Relaxed structures from a DFT study of Si2 adsorbed on Al-terminated RuAl(100)

They can include metastable forms and reference structures, such as a clean host or a free molecule. Learned potentials proposed many of the starting structures, and made any amorphous part.

A slab (Al48Ru36Si2), relaxed in rev-vdW-DF2 with the first 48 atoms held:
86
Lattice="10.7907 0 0 -4.1503 9.9606 0 0 0 22.5" pbc="T T F"
Al 0 0 6
Al 4.15 0.83 6
Al 8.3 1.66 6
Al 1.66 2.49 6
Al 5.81 3.32 6
Al -0.83 4.15 6
Al 3.32 4.98 6
Al 7.471 5.81 6
Al 0.83 6.64 6
Al 4.98 7.471 6
Al -1.66 8.3 6
Al 2.49 9.131 6
Ru 2.075 0.415 7.496
Ru 6.225 1.245 7.496
Ru -0.415 2.075 7.496
Ru 3.735 2.905 7.496
Ru 7.886 3.735 7.496
Ru 1.245 4.565 7.496
Ru 5.395 5.395 7.496
Ru -1.245 6.225 7.496
Ru 2.905 7.056 7.496
Ru 7.055 7.886 7.496
Ru 0.415 8.716 7.496
Ru 4.565 9.546 7.496
Al 0 0 8.993
Al 4.15 0.83 8.993
Al 8.3 1.66 8.993
Al 1.66 2.49 8.993
Al 5.81 3.32 8.993
Al -0.83 4.15 8.993
Al 3.32 4.98 8.993
Al 7.471 5.81 8.993
Al 0.83 6.64 8.993
Al 4.98 7.471 8.993
Al -1.66 8.3 8.993
Al 2.49 9.131 8.993
Ru 2.075 0.415 10.489
Ru 6.225 1.245 10.489
Ru -0.415 2.075 10.489
Ru 3.735 2.905 10.489
Ru 7.886 3.735 10.489
Ru 1.245 4.565 10.489
Ru 5.395 5.395 10.489
Ru -1.245 6.225 10.489
Ru 2.905 7.056 10.489
Ru 7.055 7.886 10.489
Ru 0.415 8.716 10.489
Ru 4.565 9.546 10.489
Al 4.146 0.833 11.983
Al 8.3 1.66 11.966
Al 1.664 2.488 11.983
Al 5.802 3.328 11.983
Al -0.811 4.138 11.97
Al 3.331 4.976 11.983
Al 7.472 5.81 11.968
Al 0.83 6.64 11.966
Al 4.979 7.471 11.968
Al -1.671 8.305 11.983
Al 2.471 9.143 11.97
Al -4.142 9.953 11.983
Ru 2.063 0.397 13.549
Ru 3.747 2.923 13.549
Ru 7.896 3.73 13.494
Ru 5.414 5.424 13.518
Ru -1.236 6.217 13.494
Ru 2.896 7.064 13.494
Ru 7.036 7.857 13.518
Ru 4.554 9.551 13.494
Ru 6.216 1.264 13.552
Ru -0.406 2.057 13.552
Ru 1.266 4.564 13.552
Ru 0.394 8.717 13.552
Al 4.132 0.842 14.808
Al 8.301 1.66 14.786
Al 1.678 2.478 14.808
Al -0.829 4.15 14.78
Al 0.83 6.64 14.786
Al 2.489 9.131 14.78
Al 5.836 3.359 14.863
Al 3.345 5.019 14.863
Al 7.543 5.762 14.852
Al 4.907 7.519 14.852
Al -1.686 8.262 14.863
Al 6.614 9.922 14.863
Si 5.516 5.576 16.407
Si 6.935 7.705 16.407

A slab (Al48Ru36Si2), relaxed in rev-vdW-DF2 with the first 48 atoms held:
86
Lattice="10.7907 0 0 -4.1503 9.9606 0 0 0 22.5" pbc="T T F"
Al 0 0 6
Al 4.15 0.83 6
Al 8.3 1.66 6
Al 1.66 2.49 6
Al 5.81 3.32 6
Al -0.83 4.15 6
Al 3.32 4.98 6
Al 7.471 5.81 6
Al 0.83 6.64 6
Al 4.98 7.471 6
Al -1.66 8.3 6
Al 2.49 9.131 6
Ru 2.075 0.415 7.496
Ru 6.225 1.245 7.496
Ru -0.415 2.075 7.496
Ru 3.735 2.905 7.496
Ru 7.886 3.735 7.496
Ru 1.245 4.565 7.496
Ru 5.395 5.395 7.496
Ru -1.245 6.225 7.496
Ru 2.905 7.056 7.496
Ru 7.055 7.886 7.496
Ru 0.415 8.716 7.496
Ru 4.565 9.546 7.496
Al 0 0 8.993
Al 4.15 0.83 8.993
Al 8.3 1.66 8.993
Al 1.66 2.49 8.993
Al 5.81 3.32 8.993
Al -0.83 4.15 8.993
Al 3.32 4.98 8.993
Al 7.471 5.81 8.993
Al 0.83 6.64 8.993
Al 4.98 7.471 8.993
Al -1.66 8.3 8.993
Al 2.49 9.131 8.993
Ru 2.075 0.415 10.489
Ru 6.225 1.245 10.489
Ru -0.415 2.075 10.489
Ru 3.735 2.905 10.489
Ru 7.886 3.735 10.489
Ru 1.245 4.565 10.489
Ru 5.395 5.395 10.489
Ru -1.245 6.225 10.489
Ru 2.905 7.056 10.489
Ru 7.055 7.886 10.489
Ru 0.415 8.716 10.489
Ru 4.565 9.546 10.489
Al 0.001 -0.001 11.968
Al 4.15 0.83 11.966
Al 8.299 1.661 11.968
Al 1.649 2.494 11.983
Al 5.791 3.333 11.97
Al -0.822 4.143 11.983
Al 3.316 4.983 11.983
Al 7.471 5.81 11.966
Al 0.834 6.637 11.983
Al 4.972 7.479 11.983
Al -1.641 8.287 11.97
Al 2.501 9.126 11.983
Ru 2.084 0.406 13.494
Ru 6.216 1.253 13.493
Ru -0.434 2.046 13.517
Ru 7.874 3.74 13.493
Ru 1.233 4.547 13.55
Ru 2.917 7.073 13.55
Ru 7.067 7.88 13.493
Ru 4.584 9.574 13.517
Ru 3.714 2.906 13.551
Ru 5.386 5.414 13.55
Ru -1.236 6.206 13.552
Ru 0.436 8.714 13.552
Al 4.15 0.83 14.786
Al 5.809 3.321 14.779
Al 3.303 4.992 14.808
Al 7.47 5.81 14.786
Al 0.847 6.628 14.808
Al -1.659 8.299 14.78
Al 8.227 1.71 14.851
Al 1.634 2.45 14.864
Al -0.857 4.111 14.864
Al 5.007 7.509 14.863
Al 2.516 9.171 14.865
Al -4.078 9.912 14.852
Si -0.537 1.895 16.407
Si 4.687 9.725 16.407
